Relaxed structures: amorphous In67Si14Sn12W7 oxide

A learned potential made each cell by melting and quenching, and DFT then relaxed it at 0 K.

A cell of the glass, with its volume free (In24O63Si5Sn4W3), relaxed in r2SCAN+rVV10:
99
Lattice="10.963 0 0 0 10.963 0 0 0 10.963" pbc="T T T"
In 8.579 2.955 0.049
In 5.295 6.618 0.012
O 1.11 8.823 0.038
In 1.294 3.475 0.053
O 4.302 2.37 0.366
O 10.844 6.338 0.653
O 2.072 0.304 1.007
In 5.528 9.906 0.98
O 6.872 3.049 1.083
In 8.738 10.655 1.055
Si 5.333 3.303 1.242
O 4.922 4.895 1.15
O 8.255 6.851 1.409
O 5.339 7.899 1.587
W 1.149 9.758 1.578
O 2.472 6.572 1.739
O 2.053 3.379 1.985
O 10.611 10.642 1.984
In 3.153 1.612 2.26
O 9.436 3.258 2.296
O 4.76 0.244 2.387
O 7.412 9.625 2.38
In 3.343 4.924 2.614
In 9.997 6.607 2.572
O 2.649 9.246 2.555
O 0.31 8.309 2.699
O 4.772 3.077 2.851
In 6.934 7.526 2.912
O 8.203 1.095 3.055
In 1.95 7.494 3.678
W 9.238 2.475 3.866
O 2.397 0.652 3.987
O 10.925 1.705 4.04
O 0.436 5.888 4.012
In 4.071 10.073 3.962
O 8.536 6.299 4.085
Sn 7.384 10.495 4.215
O 7.526 3.704 4.273
O 6.063 5.909 4.272
O 3.312 6.052 4.318
O 5.78 8.768 4.336
In 5.771 2.603 4.671
Si 7.492 5.306 4.844
O 5.739 0.451 4.916
Si 1.069 0.852 4.91
O 9.946 3.875 5.019
O 8.615 9.312 5.037
Si 0.256 4.829 5.202
O 3.043 8.696 5.186
O 1.698 4.031 5.317
In 4.697 7.186 5.348
O 0.447 10.404 5.319
O 8.51 1.45 5.45
O 3.94 2.225 5.608
O 1.535 1.585 6.32
O 7.502 5.275 6.459
O 0.159 8.04 6.475
W 2.599 3.154 6.695
O 10.96 5.498 6.698
In 1.755 9.498 6.728
In 9.678 9.588 6.733
O 6.322 2.387 6.795
In 4.889 0.665 6.941
O 4.02 4.374 7.024
O 2.27 6.956 7.295
Sn 8.216 1.981 7.377
Si 0.671 6.855 7.415
O 5.065 7.257 7.36
O 3.382 10.319 7.636
O 10.026 2.633 7.837
O 8.358 8.353 7.902
O 1.582 3.764 7.997
In 7.066 6.658 8.003
O 6.066 10.272 7.969
O 8.722 0.174 8.085
O 0.299 10.178 8.097
O 3.954 2.075 8.319
In 5.598 3.411 8.536
In 3.539 5.821 8.467
In 10.153 4.585 8.562
In 4.56 8.916 8.716
O 0.24 6.657 8.976
In 10.704 0.904 9.09
O 7.509 2.827 9.115
O 8.505 5.707 9.224
Sn 7.599 9.741 9.19
O 5.507 5.324 9.26
O 6.36 8.031 9.722
O 1.465 1.787 9.842
O 3.498 7.394 9.938
In 3.286 0.908 9.976
O 2.358 5.061 10.178
O 4.167 10.123 10.386
O 10.332 3.906 10.49
In 9.265 7.156 10.487
O 9.116 9.198 10.478
O 9.576 1.176 10.818
O 6.983 10.841 10.788
Sn 1.688 6.826 10.889

A cell of the glass, with its volume free (In24O62Si5Sn5W2), relaxed in r2SCAN+rVV10:
98
Lattice="10.8528 0 0 0 10.8528 0 0 0 10.8528" pbc="T T T"
In 6.715 0.349 0.044
O 1.549 9.796 0.104
In 10.074 0.398 0.28
O 0.962 1.639 0.684
In 8.025 3.393 0.701
In 4.728 3.522 0.732
O 2.097 7.042 0.686
In 3.555 10.244 0.697
O 10.024 7.506 0.765
O 8.312 10.057 0.879
O 2.489 3.559 1.07
O 9.082 1.808 1.547
O 5.456 10.351 1.526
Sn 0.806 8.59 1.577
O 6.067 2.235 1.677
O 4.438 5.337 1.743
Si 2.003 2.128 1.788
O 0.367 5.31 1.832
In 6.401 6.323 1.758
O 3.364 1.226 1.933
O 8.125 5.058 2.045
Sn 2.425 5.388 2.039
O 10.599 10.217 2.096
O 2.565 9.132 2.469
Sn 9.565 6.311 2.686
O 4.999 7.735 2.716
O 7.978 7.595 2.889
In 8.639 9.583 2.92
Sn 5.463 0.824 3.009
O 1.165 2.105 3.222
O 10.848 7.828 3.332
In 9.929 1.662 3.35
O 2.834 3.926 3.54
O 2.532 6.696 3.581
O 7.196 0.06 3.731
W 3.72 8.306 3.749
O 4.303 10.053 4.1
O 9.926 5.539 4.483
O 9.77 10.714 4.552
O 5.033 1.799 4.734
O 8.656 2.453 4.676
W 2.207 2.932 4.9
In 0.852 6.727 4.99
O 6.368 4.642 5.111
O 2.047 8.622 5.237
In 0.807 10.279 5.178
O 2.217 1.049 5.349
O 4.434 7.552 5.34
O 0.74 3.721 5.383
In 8.494 4.326 5.508
In 7.674 0.712 5.684
In 4.172 0.202 5.99
O 3.488 3.593 6.003
In 5.942 6.387 6.185
Sn 5.469 3.2 6.278
O 6.068 10.365 6.495
O 2.226 5.919 6.639
O 7.958 6.355 6.592
O 10.589 6.768 6.843
O 7.174 2.478 6.862
In 3.09 7.759 7.06
O 8.887 8.747 7.175
O 0.35 10.061 7.204
O 9.427 3.978 7.336
O 8.869 0.481 7.363
In 0.422 4.82 7.43
Si 9.111 7.15 7.416
O 4.453 1.723 7.498
O 3.433 9.777 7.55
O 5.25 4.797 7.644
O 1.689 3.18 7.834
Si 9.664 10.029 7.849
O 5.283 7.473 7.888
In 3.19 4.562 8.266
In 5.488 9.541 8.354
In 8.699 2.384 8.454
O 1.993 7.83 8.927
In 1.59 9.986 8.88
Si 3.9 1.545 9.021
O 9.077 6.81 9.021
O 2.378 1.028 9.222
O 10.348 1.368 9.308
In 5.889 6.044 9.415
O 10.018 9.638 9.409
O 7.181 9.813 9.366
O 1.18 5.036 9.461
O 4.001 3.035 9.678
O 4.764 0.407 9.835
In 0.897 2.807 9.768
O 3.77 5.992 9.754
O 7.42 2.048 10.024
Si 2.985 7.374 10.164
O 9.656 3.888 10.278
In 8.411 8.431 10.352
O 4.066 8.561 10.369
In 10.458 5.75 10.533
O 6.369 4.606 10.84
O 6.753 7.289 10.822

A cell of the glass, with its volume free (In24O63Si5Sn4W3), relaxed in r2SCAN+rVV10:
99
Lattice="11.0555 0 0 0 11.0555 0 0 0 11.0555" pbc="T T T"
O 8.526 0.144 0.072
In 6.803 1.696 0.125
O 2.593 1.089 0.181
In 3.353 7.446 0.489
O 4.871 2.414 0.641
O 1.434 6.329 0.57
O 5.839 10.727 0.683
O 4.575 5.615 0.99
O 11.015 9.205 1.146
O 7.402 4.681 1.223
In 10.142 7.158 1.186
Si 3.589 1.704 1.334
O 5.271 8.163 1.374
Sn 6.467 6.488 1.534
O 2.718 9.259 1.519
O 8.105 7.811 1.583
In 7.7 9.88 1.618
In 2.491 4.864 1.653
O 0.22 0.777 1.774
In 8.828 3.244 2.021
O 9.953 5.115 1.969
O 7.533 1.623 2.194
O 2.753 2.83 2.184
Sn 4.56 9.825 2.265
Si 10.819 10.359 2.283
O 3.943 0.644 2.505
O 2.973 6.672 2.706
O 9.304 10.29 2.904
O 11.028 6.966 3.124
In 1.034 2.103 3.237
In 1.748 8.272 3.313
O 6.29 10.158 3.335
O 1.264 4.442 3.389
O 6.037 6.065 3.447
O 10.267 3.039 3.518
O 0.648 10.027 3.636
W 10.676 5.16 3.73
O 5.697 2.99 3.803
In 6.692 1.118 4.048
O 3.836 8.965 3.957
In 4.221 6.689 4.374
In 6.909 4.497 4.504
O 8.924 4.911 4.464
O 2.133 2.036 4.986
In 4.051 2.72 4.962
In 9.867 10.267 4.998
O 2.187 7.439 5.277
O 8.083 0.256 5.374
O 3.633 4.873 5.375
O 0.13 5.81 5.417
In 5.156 9.737 5.377
O 5.053 0.758 5.494
O 5.703 7.759 5.595
O 10.543 8.434 5.61
O 10.743 0.708 6.075
O 8.312 6.932 6.14
O 7.279 2.952 6.167
O 6.188 5.374 6.29
In 8.987 1.815 6.506
Si 6.775 6.912 6.508
W 0.799 7.603 6.483
O 10.333 3.361 6.727
In 1.031 2.153 6.759
In 9.515 5.297 6.759
O 4.576 2.914 7.123
Sn 3.319 4.877 7.343
O 4.407 9.821 7.301
O 1.377 9.025 7.374
In 4.38 0.83 7.652
Sn 6.395 3.869 7.744
O 2.39 6.609 7.82
O 10.87 6.65 7.8
O 1.787 3.812 7.93
O 6.517 7.358 8.02
O 2.361 1.125 8.143
O 8.164 4.738 8.256
In 3.21 8.605 8.44
O 8.927 1.188 8.557
O 4.877 5.027 8.571
O 5.765 0.64 9.321
Si 6.052 7.547 9.524
In 0.848 6.415 9.616
In 2.006 2.49 9.689
O 6.532 3.324 9.739
O 4.444 7.38 9.689
O 6.424 9.101 9.855
O 11.027 2.509 9.967
O 1.829 8.305 10.006
O 11.047 10.93 9.96
W 9.792 1.15 10.097
O 3.847 10.008 10.059
Si 5.418 10.341 10.161
In 8.346 4.829 10.315
O 9.937 6.209 10.404
O 6.785 6.469 10.491
O 2.749 4.132 10.638
In 4.843 4.273 10.554
In 1.694 10.189 10.945
O 8.811 2.706 11.021

A cell of the glass, with its volume free (In24O62Si5Sn5W2), relaxed in r2SCAN+rVV10:
98
Lattice="10.8145 0 0 0 10.8145 0 0 0 10.8145" pbc="T T T"
O 5.314 9.763 0.08
O 5.456 5.052 0.197
O 9.519 8.789 0.232
In 4.228 1.301 0.352
O 6.26 1.494 0.516
O 3.314 3.102 0.714
Si 10.298 1.479 0.817
O 8.785 2.034 0.895
O 0.515 2.72 1.068
O 1.709 5.09 1.061
In 3.792 5.083 1.385
O 9.924 6.389 1.413
Sn 3.997 9.007 1.402
In 1.269 7.129 1.631
O 3.397 7.152 1.642
O 7.709 10.145 1.944
O 3.399 0.069 2.036
O 7.002 3.438 2.044
O 10.561 0.503 2.088
O 7.166 5.993 2.281
In 9.663 9.284 2.327
In 7.317 1.326 2.51
O 0.947 9.007 2.458
In 0.515 4.175 2.648
Si 8.794 6.144 2.556
Si 6.52 4.659 2.989
O 5.248 9.061 2.956
In 1.534 0.144 3.116
O 4.875 4.63 3.116
O 9.33 4.706 3.073
O 1.317 5.939 3.399
O 8.785 7.538 3.372
O 5.598 1.586 3.734
In 7.058 8.561 4.05
O 8.694 1.635 4.228
O 8.888 9.869 4.232
In 4.525 10.684 4.152
O 2.831 1.364 4.404
O 0.247 3.166 4.405
In 4.321 3.046 4.479
O 7.075 4.493 4.499
In 9.051 3.624 4.884
O 0.316 0.303 4.951
Si 9.45 0.358 4.966
O 5.864 7.046 5.109
O 3.229 9.315 5.176
In 1.742 6.075 5.346
O 2.733 4.108 5.38
O 0.572 7.931 5.43
O 5.981 9.772 5.421
In 1.421 2.247 5.838
O 9.388 5.576 5.843
In 7.284 5.95 6.197
Sn 4.564 8.154 6.202
O 8.145 8.04 6.272
O 5.391 3.49 6.36
In 1.448 9.539 6.405
O 9.012 0.266 6.524
O 3.494 6.427 6.568
O 8.002 3.699 6.836
Sn 9.999 7.422 6.794
In 7.307 9.829 7.123
O 6.407 1.07 7.194
O 10.58 2.594 7.174
O 3.087 2.442 7.287
In 3.778 4.444 7.312
O 0.793 5.945 7.273
O 1.611 0.44 7.504
W 6.589 2.742 7.635
In 9.977 4.483 7.798
O 2.843 8.585 7.775
O 5.614 8.737 7.824
O 6.089 5.658 7.988
O 10.8 8.956 7.964
O 9.052 6.402 8.278
In 9.598 1.076 8.376
Si 2.614 1.362 8.386
In 2.179 6.803 8.681
O 8.127 10.381 8.942
O 8.082 2.468 8.985
O 3.883 0.657 9.137
O 5.65 3.118 9.127
O 2.84 4.868 9.127
In 4.164 9.366 9.18
O 1.721 2.008 9.534
W 6.08 6.225 9.748
O 4.49 7.111 9.717
O 10.655 4.505 9.761
In 0.48 9.368 10.015
O 7.769 5.026 10.225
In 9.571 6.463 10.235
O 10.507 0.599 10.25
O 0.85 7.258 10.252
O 7.144 7.57 10.264
Sn 1.611 3.753 10.374
O 2.577 9.37 10.662
In 7.498 9.7 10.742
Sn 7.27 3.161 10.773

A cell of the glass, with its volume free (In24O63Si5Sn4W3), relaxed in r2SCAN+rVV10:
99
Lattice="10.9977 0 0 0 10.9977 0 0 0 10.9977" pbc="T T T"
O 4.996 10.607 0.059
O 7.654 9.912 0.229
Sn 3.35 9.191 0.358
O 9.689 0.452 0.501
O 0.937 2.512 0.451
O 7.439 7.123 0.524
W 8.022 1.155 0.739
O 1.535 8.322 1.081
O 9.889 8.463 1.114
In 10.452 3.765 1.217
O 8.44 2.812 1.254
Si 4.673 4.083 1.309
O 5.215 2.602 1.473
O 5.865 5.196 1.499
O 2.841 10.775 1.452
In 2.249 6.248 1.557
O 4.782 8.484 1.669
In 1.088 0.92 1.754
O 9.306 5.406 1.822
In 7.786 8.52 1.918
In 4.604 0.77 1.965
Si 0.242 8.775 2.031
O 6.991 0.625 2.127
O 3.342 4.422 2.208
O 0.862 5.027 2.64
O 0.276 10.269 2.57
In 7.393 4.856 2.931
O 0.124 2.465 2.969
O 2.643 1.682 3.24
O 0.223 7.719 3.25
O 3.092 7.029 3.408
Sn 2.005 3.581 3.563
Sn 4.258 8.784 3.587
O 8.136 6.677 3.745
O 7.805 9.366 3.686
O 4.996 10.665 3.695
In 10.161 5.904 3.776
O 9.088 3.964 4.006
O 9.009 1.194 4.08
O 5.735 4.422 4.1
In 7.053 0.154 4.359
W 10.056 2.48 4.647
O 2.61 9.44 4.608
O 5.424 7.688 4.751
In 1.56 7.667 4.939
In 2.284 0.437 5.027
O 0.628 3.859 5.036
In 4.41 5.874 5.002
O 3.244 4.033 5.149
In 7.467 7.937 5.25
O 6.837 1.87 5.422
O 0.402 1.2 5.462
In 5.138 2.994 5.558
O 10.895 6.586 5.611
O 3.793 1.408 5.97
O 2.729 6.502 6.177
O 6.944 9.821 6.177
O 9.645 2.906 6.4
O 9.326 8.876 6.509
In 1.636 4.716 6.636
O 5.597 5.1 6.735
O 8.917 0.423 6.814
O 7.759 6.776 7.069
Si 8.283 9.976 7.079
O 1.984 10.822 7.334
In 7.642 2.085 7.388
In 10.025 7.201 7.441
In 10.822 1.094 7.559
Si 6.901 5.514 7.633
O 5.603 2.529 7.704
O 7.995 4.292 7.77
In 3.857 0.962 7.955
O 0.089 5.483 8.029
O 1.264 8.198 8.083
O 0.784 2.928 8.19
O 5.521 10.8 8.322
O 2.845 4.855 8.423
Sn 9.914 3.864 8.463
Si 1.525 9.759 8.503
O 7.991 9.881 8.707
O 9.237 2.025 8.837
In 4.762 3.98 8.873
O 0.089 10.436 8.973
O 6.218 5.59 9.143
In 1.96 6.595 9.224
O 3.517 2.254 9.466
O 9.819 7.69 9.472
O 2.695 9.87 9.608
O 5.741 8.444 9.694
W 6.26 10.124 9.806
In 1.95 3.495 9.95
In 9.577 9.636 10.221
O 7.002 1.166 10.25
O 9.681 4.489 10.323
O 3.472 7.23 10.695
O 4.168 4.531 10.811
O 1.294 5.43 10.833
In 5.545 6.615 10.877
In 9.306 6.409 10.976

A cell of the glass, with its volume free (In26O65Si6Sn4W2), relaxed in r2SCAN+rVV10:
103
Lattice="11.0179 0 0 0 11.0179 0 0 0 11.0179" pbc="T T T"
In 4.229 3.891 0.047
Si 2.634 7.496 0.409
In 5.798 8.599 0.355
O 0.989 2.46 0.493
Si 6.409 5.78 0.487
O 9.215 9.713 0.548
O 1.937 8.975 0.702
W 0.043 9.644 0.714
In 7.571 2.594 0.896
O 7.549 4.818 1.224
O 4.91 5.572 1.215
O 3.475 0.592 1.257
O 5.544 2.685 1.314
O 10.7 7.814 1.255
Si 1.269 3.409 1.82
O 2.915 3.643 1.768
O 6.73 7.15 1.751
O 0.547 4.816 1.948
O 2.709 6.831 1.881
In 8.78 7.958 2.127
O 4.72 9.002 2.13
O 8.14 1.019 2.211
O 0.394 10.585 2.17
O 9.083 3.446 2.447
In 2.949 10.052 2.457
In 4.43 1.844 2.764
Si 8.113 4.672 2.818
In 0.729 6.695 2.778
O 7.391 9.248 2.964
O 0.939 2.447 3.148
In 3.711 5.253 3.071
O 8.934 6.042 3.114
In 9.923 1.765 3.276
Sn 5.86 8.026 3.474
O 1.963 8.819 3.755
In 7.526 0.022 3.923
O 6.964 4.375 3.9
O 10.273 8.009 3.853
O 3.233 0.534 3.989
O 3.987 3.412 4.211
O 9.655 10.907 4.267
O 5.839 1.214 4.445
O 2.004 6.021 4.374
O 4.634 6.642 4.356
In 0.289 9.69 4.596
O 7.133 7.324 4.937
In 2.05 2.116 4.981
In 9.099 6.833 5.143
O 5.088 9.032 5.119
O 9.616 2.295 5.309
In 5.839 3.281 5.331
In 2.978 7.896 5.332
O 0.792 0.456 5.697
O 10.048 5.079 5.724
In 4.494 11.01 5.719
O 7.778 10.387 5.946
In 1.03 5.505 6.12
O 0.815 7.815 6.168
O 1.624 3.59 6.441
Sn 5.83 7.258 6.439
In 9.632 0.521 6.486
O 3.242 1.414 6.673
O 7.375 2.897 6.693
O 3.032 9.656 6.66
Sn 9.22 3.604 6.783
O 3.958 7.139 7.134
O 9.384 7.517 7.067
O 4.921 3.728 7.202
O 6.8 5.864 7.396
Si 7.098 10.154 7.403
O 5.76 0.085 7.501
O 10.794 9.973 7.511
In 1.78 0.075 7.571
O 6.574 8.635 7.761
In 3.086 3.14 7.928
W 0.031 8.188 7.946
O 9.94 2.117 7.967
O 0.89 6.187 8.107
O 8.329 10.648 8.34
In 6.624 3.84 8.457
O 8.718 4.559 8.541
In 3.611 8.679 8.534
In 8.257 6.66 8.716
O 1.552 8.617 8.823
O 1.412 1.749 8.879
O 3.411 10.653 9.261
O 2.741 4.632 9.419
O 10.001 7.819 9.402
In 5.264 0.742 9.466
Si 1.331 5.444 9.515
O 6.933 1.982 9.84
O 3.907 2.277 9.79
Sn 10.774 2.587 9.755
O 0.089 4.499 9.884
O 6.001 4.698 10.238
In 8.269 0.176 10.304
O 6.989 6.984 10.433
O 0.463 10.742 10.378
O 3.977 7.832 10.514
O 6.364 10.33 10.541
In 2.35 0.961 10.633
O 1.591 6.609 10.592
O 9.39 1.817 10.921
